Relaxed point defects in V4GaC3 (P63/mmc)

Each is one defect in a periodic cell, named by the atoms that it adds and removes. Nearby atoms may have rearranged, and its site needn't be the most stable one. Unless it was free, the lattice is the bulk crystal's, which may come from another functional.

One C vacancy (C53Ga18V72), relaxed in r2SCAN:
143
Lattice="-8.7487 0 0 4.3743 -7.5766 0 0 0 22.4508" pbc="T T T"
C -2.923 -5.062 0
C 0 -5.051 0.006
C 2.923 -5.062 0
C -1.452 -2.514 0
C 1.452 -2.514 0
C -5.846 0 0
C -2.903 0 0
V -1.473 -5.902 1.223
V 1.473 -5.902 1.223
V -5.849 -3.377 1.21
V -2.899 -3.377 1.21
V 0 -3.35 1.223
V -4.374 -0.822 1.21
V -4.374 -5.816 1.254
V -7.224 -0.88 1.254
V -1.525 -0.88 1.254
C -2.922 -6.738 2.42
C 0 -6.73 2.444
C 2.922 -6.738 2.42
C -4.374 -4.22 2.43
C -1.454 -4.212 2.444
C 1.454 -4.212 2.444
C -5.842 -1.678 2.43
C -2.907 -1.678 2.43
C 0 -1.677 2.42
V -1.455 -7.569 3.501
V 1.455 -7.569 3.501
V -2.908 -5.052 3.501
V 0 -5.051 3.493
V 2.908 -5.052 3.501
V -4.374 -2.526 3.471
V -1.453 -2.532 3.501
V 1.453 -2.532 3.501
V 0 0 3.456
Ga -4.374 -5.898 5.605
Ga -1.458 -5.893 5.611
Ga 1.458 -5.893 5.611
Ga -5.826 -3.363 5.607
Ga -2.923 -3.363 5.607
Ga 0 -3.367 5.611
Ga -7.295 -0.839 5.605
Ga -4.374 -0.85 5.607
Ga -1.454 -0.839 5.605
V -2.916 -5.051 7.728
V 0 -5.051 7.728
V 2.916 -5.051 7.728
V -4.374 -2.526 7.728
V -1.458 -2.525 7.728
V 1.458 -2.525 7.728
V -5.833 0 7.728
V -2.916 0 7.728
V 0 0 7.728
C -2.916 -6.735 8.781
C 0 -6.735 8.78
C 2.916 -6.735 8.781
C -4.374 -4.21 8.781
C -1.458 -4.209 8.78
C 1.458 -4.209 8.78
C -5.833 -1.683 8.781
C -2.916 -1.683 8.781
C 0 -1.684 8.781
V -4.374 -5.893 9.992
V -1.458 -5.893 9.992
V 1.458 -5.893 9.992
V -5.833 -3.367 9.992
V -2.916 -3.367 9.992
V 0 -3.368 9.992
V -7.291 -0.842 9.992
V -4.374 -0.842 9.992
V -1.458 -0.842 9.992
C -2.916 -5.051 11.225
C 0 -5.051 11.225
C 2.916 -5.051 11.225
C -4.374 -2.526 11.225
C -1.458 -2.526 11.225
C 1.458 -2.526 11.225
C -5.832 0 11.225
C -2.916 0 11.225
C 0 0 11.225
V -2.917 -6.735 12.458
V 0 -6.735 12.459
V 2.917 -6.735 12.458
V -4.374 -4.209 12.459
V -1.458 -4.209 12.459
V 1.458 -4.209 12.459
V -5.832 -1.684 12.459
V -2.916 -1.684 12.459
V 0 -1.683 12.458
C -4.374 -5.893 13.67
C -1.458 -5.893 13.67
C 1.458 -5.893 13.67
C -5.833 -3.368 13.671
C -2.916 -3.368 13.671
C 0 -3.367 13.67
C -7.291 -0.842 13.67
C -4.374 -0.842 13.671
C -1.458 -0.842 13.67
V -2.916 -5.051 14.723
V 0 -5.051 14.723
V 2.916 -5.051 14.723
V -4.374 -2.526 14.723
V -1.458 -2.525 14.723
V 1.458 -2.525 14.723
V -5.833 0 14.723
V -2.916 0 14.723
V 0 0 14.723
Ga -2.921 -6.737 16.846
Ga 0 -6.727 16.844
Ga 2.921 -6.737 16.846
Ga -4.374 -4.209 16.84
Ga -1.451 -4.213 16.844
Ga 1.451 -4.213 16.844
Ga -5.833 -1.684 16.84
Ga -2.916 -1.684 16.84
Ga 0 -1.678 16.846
V 0 -5.051 18.98
V -5.828 -5.045 18.95
V -2.921 -5.045 18.95
V -7.283 -2.525 18.95
V -4.374 -2.526 18.958
V -1.466 -2.525 18.95
V -5.829 -0.007 18.95
V -2.92 -0.007 18.95
V 0 0 18.995
C -4.374 -5.9 20.031
C -1.467 -5.898 20.021
C 1.467 -5.898 20.021
C -5.828 -3.365 20.007
C -2.92 -3.365 20.007
C 0 -3.357 20.021
C -7.297 -0.838 20.031
C -4.374 -0.847 20.007
C -1.452 -0.838 20.031
V 0 -6.754 21.241
V -2.849 -6.696 21.196
V 2.849 -6.696 21.196
V -4.374 -4.226 21.228
V -1.475 -4.199 21.241
V 1.475 -4.199 21.241
V 0 -1.761 21.196
V -5.847 -1.675 21.228
V -2.901 -1.675 21.228
C -4.374 -2.526 22.445
